Relaxed crystal structures

SrCoF6 (R-3), relaxed in r2SCAN+U:
{"group": "R-3", "cell": {"a": 5.167, "c": 14.233}, "sites": [["Co", "3a", 0, 0, 0], ["Sr", "3b", 0, 0, 0.5], ["F", "18f", -0.0811, 0.281, 0.2611]]}

PbCoF6 (R-3), relaxed in PBEsol:
{"group": "R-3", "cell": {"a": 5.181, "c": 14.396}, "sites": [["Co", "3a", 0, 0, 0], ["Pb", "3b", 0, 0, 0.5], ["F", "18f", -0.0713, 0.2975, 0.2611]]}
